Relaxed crystal structures

GdIBr2 (C2/m), relaxed in rev-vdW-DF2:
{"group": "C2/m", "cell": {"a": 7.164, "b": 12.99, "c": 6.882, "beta": 107.02}, "sites": [["Gd", "4g", 0, 0.1687, 0], ["I", "4i", 0.238, 0, 0.2707], ["Br", "8j", 0.2556, 0.18, 0.7557]]}

GdThTe6 (Pm), relaxed in r2SCAN+rVV10:
{"group": "Pm", "cell": {"a": 6.184, "b": 4.289, "c": 10.512, "beta": 98.58}, "sites": [["Gd", "1a", 0.288, 0, 0.664], ["Th", "1b", 0.7152, 0.5, 0.354], ["Te", "1a", 0.7713, 0, 0.5801], ["Te", "1b", 0.2342, 0.5, 0.4461], ["Te", "1a", 0.4278, 0, 0.1847], ["Te", "1a", 0.8634, 0, 0.1523], ["Te", "1b", 0.5685, 0.5, 0.8396], ["Te", "1b", 0.1424, 0.5, 0.8724]]}

GdI3 (C2/m), relaxed in r2SCAN+rVV10:
{"group": "C2/m", "cell": {"a": 7.569, "b": 13.096, "c": 7.444, "beta": 109.8}, "sites": [["Gd", "4g", 0, 0.1665, 0], ["I", "4i", 0.2407, 0, 0.2548], ["I", "8j", 0.2462, 0.1704, 0.7495]]}
